Relaxed structures: bilayer MoCdTeO6

The layers stand free in vacuum.

One layer alone (2 Cd, 2 Mo, 12 O and 2 Te atoms), relaxed in r2SCAN+rVV10:
18
Lattice="5.2584 0 0 0 5.2584 0 0 0 32.4" pbc="T T F"
O 1.668 0.961 16.823
O 3.59 4.298 16.823
Mo 2.629 0 17.854
Te 0 2.629 18.351
O 3.786 1.157 18.765
O 1.473 4.102 18.765
O 1.019 1.61 19.574
O 4.24 3.648 19.574
Cd 0 0 20.7
Cd 2.629 2.629 20.7
O 3.648 1.019 21.827
O 1.61 4.24 21.827
O 1.157 1.473 22.635
O 4.102 3.786 22.635
Te 2.629 0 23.049
Mo 0 2.629 23.546
O 4.298 1.668 24.577
O 0.961 3.59 24.577
